Relaxed structures: Pnma ScAlO3(100) on Ia-3 In2O3(110)

2 cells of ScAlO3(100) on 1 of In2O3(110), with [01-1] along [1-1-1]; the film is strained by +3.0% and −0.1% in the plane and −0.7% along its normal. The learned potential PET-MAD placed the film on the substrate, for up to three pairs of terminations. DFT then relaxed up to 6 Å on each side of the interface, with the rest of the substrate held and the rest of the film rigid, and the same atoms of each slab alone.

The interface (28 Al, 48 In, 156 O and 28 Sc atoms), relaxed in r2SCAN+rVV10:
260
Lattice="8.7904 0 0 -2.9301 8.2877 0 0 0 53.76" pbc="T T F"
O 0.902 1.306 7.342
O 0.32 7.02 7.334
O 5.418 1.057 7.442
O 3.664 4.838 7.512
In 7.545 1.299 7.642
In 4.798 3.086 7.558
O 6.845 3.385 7.588
In 1.691 5.518 7.608
O 5 7.516 7.632
In -1.684 7.495 7.78
O 0.865 4.147 8.923
In 4.213 0.156 8.959
O 3.604 2.319 9.079
O 6.551 5.867 9.21
In 4.423 6.233 9.198
In 1.469 2.082 9.257
O 2.29 6.598 9.354
In -1.246 4.022 9.506
O 2.134 0.012 9.609
O -0.659 1.901 9.64
In 1.678 5.042 10.843
O 5.002 0.757 10.898
O 3.889 4.952 10.918
O 5.015 7.529 10.903
In 4.196 2.835 11.106
In -1.663 6.976 11.068
O 1.969 2.919 11.233
O 6.278 3.258 11.17
O -0.416 5.165 11.219
In 7.112 1.171 11.33
O -0.69 8.175 12.533
O 1.973 6.181 12.596
In 4.199 6.355 12.615
O -0.429 2.224 12.792
In 4.395 0 12.856
In -1.465 4.144 12.856
O 6.29 6.064 12.92
In 1.661 1.933 13.096
O 3.887 2.107 13.115
O 6.55 0.113 13.179
In -1.269 7.113 14.41
O 6.29 3.129 14.487
O 3.887 5.387 14.49
O -0.429 5.049 14.55
In 7.522 1.314 14.65
In 1.661 5.458 14.65
O 0.853 0.757 14.814
O 1.973 3.35 14.75
O 0.853 7.533 14.81
In 4.199 3.247 14.891
O 3.783 8.286 16.121
In 7.129 4.283 16.204
O -2.24 6.439 16.185
O 3.62 1.735 16.381
In 1.465 2.072 16.445
In 4.395 6.216 16.445
O -0.69 2.408 16.508
O 2.24 5.992 16.704
In 1.661 8.149 16.685
O 5.007 4.146 16.768
In 7.522 0.897 17.998
O 0.957 0.794 18.139
O 2.077 3.387 18.075
O -0.853 4.899 18.079
In 4.199 2.83 18.239
In -1.662 6.974 18.239
O 0.429 7.383 18.339
O 5.431 1.015 18.402
O 4.903 7.044 18.399
In 1.269 5.319 18.48
O 5.17 4.031 19.71
O 7.833 2.037 19.774
In 1.269 2.211 19.793
In 4.395 0 20.033
In -1.465 4.144 20.033
O 2.501 6.368 19.969
O 3.36 1.92 20.097
In 4.592 6.077 20.274
O -1.973 6.25 20.293
O 0.69 4.257 20.357
In 4.592 2.969 21.587
O 5.431 0.905 21.728
O 0.957 1.243 21.668
O 0.429 7.272 21.664
In 7.522 1.314 21.828
In 1.661 5.458 21.828
O 4.903 7.494 21.927
O 6.713 3.389 21.987
O 3.783 4.901 21.991
In -1.661 7.391 22.068
O 3.62 2.285 23.346
O 0.841 4.152 23.303
In 4.186 0.151 23.369
In 1.457 2.07 23.593
O 6.56 5.885 23.575
In 4.417 6.213 23.612
O 2.266 6.583 23.649
In -1.28 3.993 23.849
O 8.079 1.836 23.872
O 2.064 0.002 23.964
In 1.675 5.071 25.13
O 4.974 0.798 25.273
O 3.918 4.928 25.281
O 5.032 7.498 25.303
In 4.196 2.835 25.437
O 2.052 2.933 25.497
O 6.254 3.234 25.51
In -1.669 6.973 25.482
O -0.443 5.193 25.561
In 7.115 1.138 25.696
O -0.377 2.282 26.849
O 2.003 6.21 26.811
In 4.126 6.337 26.936
O -0.733 8.158 26.927
In -1.388 4.088 27.079
In 1.4 8.184 27.109
In 1.583 1.841 27.193
O 6.22 5.874 27.474
O 6.532 0.118 27.57
O 3.761 2.115 27.714
O 4.079 6.196 29.091
O 1.301 2.261 29.226
O -1.304 4.073 29.162
O 1.516 8.109 29.238
Sc 6.215 5.852 29.578
Sc 3.559 8.145 29.611
Sc 3.418 1.735 29.716
O 7.582 1.504 29.801
O 1.557 5.432 29.828
Al 0.482 0.924 30.212
Al 6.488 2.891 30.207
O 5.154 4.229 30.207
Al 3.307 5.025 30.21
Al 0.592 6.949 30.247
O 2.189 0.122 30.261
Sc 0.459 3.861 30.369
O 5.674 7.564 30.777
O 5.143 1.827 30.946
O 2.869 3.41 31.014
O -0.798 5.957 30.973
O 0.709 1.836 31.731
O 7.287 3.427 31.708
O 3.64 5.861 31.747
O 1.254 7.522 31.802
Sc 4.811 3.856 32.316
O 6.707 0.247 32.38
O 0.853 4.422 32.404
Sc -0.949 7.993 32.35
Al 4.85 7.041 32.542
Al 4.949 0.772 32.572
Al -0.969 4.951 32.636
Al 1.95 2.889 32.654
O 3.108 1.374 32.837
O 6.005 5.511 32.821
Sc 7.834 1.859 33.015
Sc 2.031 6.066 33.039
O 5.448 2.319 33.625
O -2.655 8.037 33.6
O 3.21 3.859 33.679
O -0.469 6.449 33.683
O 1.024 2.319 34.217
O -1.176 3.885 34.219
O 3.954 6.463 34.217
O 1.754 8.028 34.219
Sc 3.479 1.913 34.898
Sc 6.409 6.057 34.898
O 7.467 1.336 35.006
O 1.607 5.48 35.006
Al 0.494 0.8 35.237
Al 6.355 2.873 35.237
Al 3.425 4.944 35.237
Al 0.494 7.017 35.237
O 2.311 0.263 35.466
O 5.241 4.407 35.466
Sc 0.437 3.83 35.573
Sc 3.368 7.974 35.573
O 5.094 1.859 36.251
O 2.895 3.424 36.255
O -0.766 6.003 36.251
O 5.825 7.567 36.255
O 0.699 1.86 36.813
O 7.289 3.424 36.81
O 3.629 6.004 36.813
O 1.429 7.568 36.81
Sc 4.834 3.83 37.492
Sc -1.026 7.974 37.492
O 6.706 0.263 37.599
O 0.846 4.406 37.599
Al 4.89 0.8 37.829
Al 1.959 2.872 37.828
Al -0.971 4.944 37.829
Al 4.889 7.016 37.828
O 3.072 1.334 38.059
O 6.002 5.478 38.059
Sc 7.873 1.913 38.168
Sc 2.012 6.056 38.168
O 5.422 2.32 38.846
O 3.219 3.883 38.847
O -0.439 6.464 38.846
O -2.641 8.027 38.847
O 1.024 2.319 39.404
O -1.176 3.885 39.406
O 3.954 6.463 39.404
O 1.754 8.028 39.406
Sc 3.479 1.913 40.084
Sc 6.409 6.057 40.084
O 7.467 1.336 40.193
O 1.607 5.48 40.193
Al 0.494 0.8 40.424
Al 6.355 2.873 40.423
Al 3.425 4.944 40.424
Al 0.494 7.017 40.423
O 2.311 0.263 40.652
O 5.241 4.407 40.652
Sc 0.437 3.83 40.759
Sc 3.368 7.974 40.759
O 5.094 1.859 41.438
O 2.895 3.424 41.442
O -0.766 6.003 41.438
O 5.825 7.567 41.442
O 0.715 1.88 41.991
O 7.295 3.438 41.991
O 3.645 6.024 41.991
O 1.434 7.582 41.991
Sc 4.843 3.842 42.645
Sc -1.017 7.986 42.645
O 6.694 0.245 42.867
O 0.834 4.389 42.867
Al 4.857 0.812 43.031
Al 1.982 2.848 43.031
Al -1.003 4.956 43.031
Al 4.912 6.992 43.031
O 3.066 1.331 43.292
O 5.997 5.475 43.292
Sc 7.904 1.957 43.361
Sc 2.044 6.1 43.361
O 5.468 2.335 43.93
O 3.213 3.932 43.932
O -0.392 6.479 43.93
O -2.647 8.075 43.932
O 1.018 2.273 44.636
O -1.223 3.857 44.634
O 3.948 6.417 44.636
O 1.707 8.001 44.634
Al 0.521 0.628 45.5
O 7.598 1.524 45.487
Sc 3.411 1.819 45.48
Al 6.184 2.841 45.499
Al 3.451 4.772 45.5
O 1.738 5.668 45.487
Sc 6.341 5.963 45.48
Al 0.323 6.985 45.499
Sc 0.598 4.056 45.786
Sc 3.529 8.2 45.786
O 2.278 0.213 45.929
O 5.208 4.357 45.929
O 5.236 1.575 46.425
O 2.572 3.458 46.426
O -0.624 5.719 46.425
O 5.502 7.602 46.426

The strained slab of Pnma ScAlO3(100) alone (28 Al, 84 O and 28 Sc atoms), relaxed in r2SCAN+rVV10:
140
Lattice="8.7904 0 0 -2.9301 8.2877 0 0 0 30.24" pbc="T T F"
O 4.536 0.031 6.537
O 1.35 2.285 6.537
O -1.326 4.175 6.534
O 4.28 6.426 6.534
O 7.505 1.393 7.023
O 1.644 5.537 7.024
Sc 3.319 1.689 7.165
Sc 6.248 5.832 7.163
O 2.174 0.071 7.458
Al 0.464 0.974 7.45
Al 6.525 2.902 7.451
Sc 0.502 3.926 7.464
O 5.104 4.215 7.459
Al 3.393 5.117 7.45
Al 0.666 7.047 7.451
Sc 3.437 8.068 7.464
O 5.141 1.89 8.32
O 2.901 3.473 8.32
O -0.72 6.032 8.318
O 5.829 7.617 8.318
O 0.706 1.812 9.021
O 7.242 3.411 9.019
O 3.635 5.959 9.019
O 1.377 7.555 9.021
Sc 4.805 3.793 9.582
Sc -1.054 7.938 9.582
O 6.712 0.272 9.652
O 0.852 4.415 9.653
Al 4.923 0.791 9.915
Al 1.936 2.901 9.915
Al -0.938 4.935 9.915
Al 4.867 7.044 9.915
O 3.084 1.357 10.075
O 6.013 5.499 10.074
Sc 7.865 1.902 10.309
Sc 2.004 6.046 10.309
O 5.414 2.31 10.957
O 3.204 3.867 10.959
O -0.447 6.454 10.957
O -2.656 8.011 10.959
O 1.024 2.322 11.509
O -1.176 3.888 11.511
O 3.954 6.466 11.509
O 1.754 8.031 11.511
Sc 3.478 1.916 12.19
Sc 6.409 6.06 12.19
O 7.467 1.339 12.298
O 1.607 5.483 12.298
Al 0.494 0.803 12.529
Al 6.355 2.876 12.529
Al 3.424 4.947 12.529
Al 0.494 7.02 12.529
O 2.311 0.266 12.758
O 5.241 4.41 12.758
Sc 0.437 3.833 12.865
Sc 3.367 7.977 12.865
O 5.094 1.862 13.543
O 2.895 3.426 13.548
O -0.766 6.005 13.543
O 5.825 7.57 13.548
O 0.699 1.863 14.105
O 7.289 3.427 14.102
O 3.629 6.007 14.105
O 1.429 7.571 14.102
Sc 4.834 3.833 14.784
Sc -1.026 7.977 14.784
O 6.706 0.266 14.891
O 0.845 4.409 14.891
Al 4.89 0.803 15.121
Al 1.959 2.875 15.12
Al -0.971 4.947 15.121
Al 4.889 7.019 15.12
O 3.072 1.337 15.351
O 6.002 5.481 15.351
Sc 7.873 1.916 15.46
Sc 2.012 6.059 15.46
O 5.421 2.323 16.138
O 3.219 3.886 16.139
O -0.439 6.467 16.138
O -2.641 8.03 16.139
O 1.024 2.322 16.696
O -1.176 3.888 16.698
O 3.954 6.466 16.696
O 1.754 8.031 16.698
Sc 3.478 1.916 17.376
Sc 6.409 6.06 17.376
O 7.467 1.339 17.485
O 1.607 5.483 17.485
Al 0.494 0.803 17.715
Al 6.355 2.876 17.715
Al 3.424 4.947 17.715
Al 0.494 7.02 17.715
O 2.311 0.266 17.944
O 5.241 4.41 17.944
Sc 0.437 3.833 18.051
Sc 3.367 7.977 18.051
O 5.094 1.862 18.73
O 2.895 3.426 18.734
O -0.766 6.005 18.73
O 5.825 7.57 18.734
O 0.715 1.883 19.282
O 7.294 3.441 19.283
O 3.645 6.027 19.282
O 1.434 7.585 19.283
Sc 4.843 3.845 19.937
Sc -1.017 7.989 19.937
O 6.694 0.248 20.16
O 0.834 4.392 20.16
Al 4.857 0.815 20.323
Al 1.982 2.851 20.323
Al -1.003 4.959 20.323
Al 4.912 6.995 20.323
O 3.066 1.334 20.584
O 5.997 5.478 20.584
Sc 7.904 1.96 20.653
Sc 2.044 6.103 20.653
O 5.468 2.338 21.222
O 3.213 3.934 21.224
O -0.392 6.482 21.222
O -2.647 8.078 21.224
O 1.017 2.276 21.928
O -1.223 3.86 21.926
O 3.948 6.42 21.928
O 1.707 8.004 21.926
Al 0.521 0.631 22.792
O 7.598 1.527 22.779
Sc 3.411 1.822 22.772
Al 6.184 2.844 22.791
Al 3.451 4.775 22.792
O 1.737 5.67 22.779
Sc 6.341 5.966 22.772
Al 0.323 6.988 22.791
Sc 0.598 4.059 23.078
Sc 3.528 8.203 23.078
O 2.277 0.216 23.221
O 5.208 4.36 23.221
O 5.236 1.578 23.717
O 2.571 3.462 23.718
O -0.624 5.722 23.717
O 5.502 7.605 23.718

The interface (28 Al, 48 In, 156 O and 28 Sc atoms), relaxed in r2SCAN+rVV10:
260
Lattice="8.7904 0 0 -2.9301 8.2877 0 0 0 53.76" pbc="T T F"
O 7.971 2.082 7.324
O 5.238 4.043 7.266
O 3.271 1.745 7.496
O 2.665 6.654 7.495
In 1.256 2.319 7.564
In -1.455 4.167 7.686
In 1.458 8.286 7.679
O 0.714 4.318 7.778
O -2.014 6.248 7.798
In 4.649 6.015 7.855
In 4.574 2.972 9.007
O 0.418 7.234 9.193
O 5.415 0.959 9.251
O 0.979 1.196 9.288
In 7.533 1.316 9.342
In 1.666 5.467 9.268
O 3.728 4.884 9.497
O 4.901 7.501 9.491
O 6.699 3.355 9.573
In -1.678 7.342 9.588
O 3.621 2.295 10.848
O 0.862 4.142 10.787
In 4.191 0.141 10.925
O 6.532 5.861 11.091
In 1.471 2.06 11.185
In 4.378 6.213 11.151
O 2.234 6.554 11.187
O 8.112 1.843 11.419
In -1.255 3.996 11.401
O -0.832 8.263 11.472
In 1.661 5.041 12.693
O 5.007 0.755 12.773
O 3.887 4.938 12.833
O 5.007 7.531 12.77
In 4.199 2.83 12.933
In -1.662 6.974 12.933
O 6.29 3.239 13.033
O 1.973 2.9 13.093
O -0.429 5.159 13.097
In 7.129 1.175 13.174
O -0.69 8.175 14.404
O 1.973 6.181 14.468
In 4.199 6.355 14.487
In 4.395 0 14.727
O -0.429 2.224 14.664
In -1.465 4.144 14.727
O 6.29 6.064 14.791
In 1.661 1.933 14.968
O 3.887 2.107 14.987
O 6.55 0.113 15.051
In -1.269 7.113 16.281
O 6.29 3.129 16.358
O -0.429 5.049 16.422
O 3.887 5.387 16.362
In 7.522 1.314 16.522
In 1.661 5.458 16.522
O 1.973 3.35 16.622
O 0.853 0.757 16.685
O 0.853 7.533 16.682
In 4.199 3.247 16.762
O 3.783 8.286 17.993
In 7.129 4.283 18.076
O -2.24 6.439 18.057
O 3.62 1.735 18.252
In 1.465 2.072 18.316
In 4.395 6.216 18.316
O -0.69 2.408 18.38
O 5.007 4.146 18.64
O 2.24 5.992 18.576
In 1.661 8.149 18.557
In 7.522 0.897 19.87
O 2.077 3.387 19.947
O 0.957 0.794 20.011
O -0.853 4.899 19.951
In 4.199 2.83 20.11
In -1.662 6.974 20.11
O 0.429 7.383 20.21
O 5.431 1.015 20.274
O 4.903 7.044 20.27
In 1.269 5.319 20.351
O 7.833 2.037 21.645
O 5.17 4.031 21.581
In 1.269 2.211 21.664
O 2.501 6.368 21.841
In 4.395 0 21.905
In -1.465 4.144 21.905
O 3.36 1.92 21.969
In 4.592 6.077 22.145
O 0.69 4.257 22.228
O -1.973 6.25 22.164
In 4.6 2.962 23.453
O 0.413 7.293 23.54
O 5.431 0.899 23.628
O 0.99 1.257 23.553
In 7.532 1.323 23.671
In 1.63 5.475 23.696
O 6.713 3.387 23.848
O 3.728 4.881 23.815
O 4.899 7.5 23.753
In -1.674 7.417 23.906
O 3.63 2.212 25.236
O 0.835 4.172 25.214
In 4.146 0.142 25.289
O 6.575 5.864 25.337
In 4.362 6.2 25.436
In 1.47 2.083 25.567
O 2.18 6.644 25.583
O -0.634 1.852 25.677
In -1.277 4.009 25.763
O 2.079 0.021 25.881
O 3.764 4.868 26.873
O 4.98 7.539 26.915
In 1.681 5.049 27.016
In -1.822 6.98 27.143
In 6.993 1.053 27.232
In 4.231 2.913 27.195
O 6.324 3.092 27.202
O 1.942 2.851 27.554
O -0.492 5.306 27.565
O 4.869 0.793 27.706
O 1.648 5.082 29.138
O -1.762 7.183 29.212
O 7.353 0.758 29.27
O 4.106 3.074 29.333
Sc 2.071 3.119 29.627
Sc -0.509 5.399 29.655
Sc 5.22 1.212 29.774
O 1.053 1.438 29.841
O 4.149 5.788 29.887
Al 2.157 0.064 30.268
Al -0.648 2.045 30.277
Al 5.092 4.263 30.298
Al 2.41 6.222 30.28
O 0.561 7.012 30.273
O 6.408 2.829 30.354
Sc 5.238 7.375 30.386
O 0.052 3.678 30.785
O 3.514 1.084 31.046
O 6.497 5.281 31.018
O 2.871 7.839 31.042
O 7.927 1.136 31.794
O 2.063 5.383 31.807
O -1.584 7.817 31.761
O 4.446 3.721 31.873
O 1.917 2.704 32.43
Sc 6.621 3.245 32.431
O 4.853 6.826 32.446
Sc 0.883 7.399 32.378
Al 3.676 2.183 32.63
Al 0.859 4.206 32.615
Al 6.691 0.067 32.708
Al -2.122 6.294 32.683
O 5.52 1.571 32.902
O -0.305 5.73 32.872
Sc 0.795 1.09 33.076
Sc 3.677 5.185 33.097
O 3.183 0.641 33.694
O -0.439 3.211 33.655
O 6.166 4.804 33.743
O 2.493 7.378 33.727
O 7.6 0.631 34.278
O 3.949 3.223 34.276
O 1.739 4.775 34.278
O -1.912 7.367 34.276
Sc 5.149 1.044 34.957
Sc -0.711 5.188 34.957
O 1.163 1.62 35.065
O 4.093 5.764 35.065
Al 2.274 0.085 35.296
Al -0.657 2.157 35.296
Al 5.204 4.229 35.296
Al 2.273 6.3 35.296
O 6.316 2.695 35.525
O 0.456 6.839 35.525
Sc 2.329 3.272 35.632
Sc 5.259 7.416 35.632
O 3.531 1.091 36.315
O -0.121 3.683 36.31
O 6.461 5.235 36.315
O 2.809 7.827 36.31
O 7.926 1.092 36.869
O 4.273 3.682 36.872
O 2.066 5.236 36.869
O -1.587 7.826 36.872
Sc 6.724 3.271 37.55
Sc 0.864 7.415 37.55
O 1.921 2.696 37.658
O 4.851 6.84 37.658
Al 6.67 0.085 37.888
Al 3.739 2.157 37.887
Al 0.81 4.229 37.888
Al -2.121 6.301 37.887
O 5.56 1.62 38.118
O -0.3 5.764 38.118
Sc 0.755 1.045 38.227
Sc 3.685 5.189 38.227
O 3.206 0.632 38.906
O -0.446 3.221 38.905
O 6.136 4.776 38.906
O 2.484 7.364 38.905
O 7.6 0.631 39.464
O 3.949 3.223 39.463
O 1.739 4.775 39.464
O -1.912 7.367 39.463
Sc 5.149 1.044 40.143
Sc -0.711 5.188 40.143
O 1.163 1.62 40.252
O 4.093 5.764 40.252
Al 2.274 0.085 40.483
Al -0.657 2.157 40.482
Al 5.204 4.229 40.483
Al 2.273 6.3 40.482
O 6.316 2.695 40.711
O 0.456 6.839 40.711
Sc 2.329 3.272 40.818
Sc 5.259 7.416 40.818
O 3.531 1.091 41.501
O -0.121 3.683 41.497
O 6.461 5.235 41.501
O 2.809 7.827 41.497
O 7.914 1.082 42.05
O 4.26 3.661 42.05
O 2.054 5.226 42.05
O -1.601 7.805 42.05
Sc 6.716 3.259 42.704
Sc 0.856 7.403 42.704
O 1.934 2.713 42.927
O 4.864 6.856 42.927
Al 6.647 0.112 43.089
Al 3.769 2.144 43.09
Al 0.787 4.255 43.089
Al -2.091 6.287 43.09
Sc 0.724 1.001 43.42
O 5.561 1.627 43.351
Sc 3.654 5.145 43.42
O -0.299 5.771 43.351
O 3.158 0.622 43.991
O -0.446 3.172 43.989
O 6.088 4.765 43.991
O 2.485 7.316 43.989
O 7.61 0.685 44.693
O 3.99 3.244 44.695
O 1.749 4.829 44.693
O -1.871 7.388 44.695
Sc 5.216 1.139 45.539
O 1.03 1.434 45.546
Sc -0.645 5.283 45.539
O 3.96 5.578 45.546
Al 2.445 0.117 45.559
Al -0.684 2.328 45.558
Al 5.375 4.261 45.559
Al 2.246 6.472 45.558
Sc 2.169 3.045 45.845
Sc 5.099 7.189 45.845
O 6.352 2.743 45.988
O 0.492 6.887 45.988
O 3.39 1.384 46.485
O 0.194 3.644 46.484
O 6.321 5.528 46.485
O 3.124 7.788 46.484
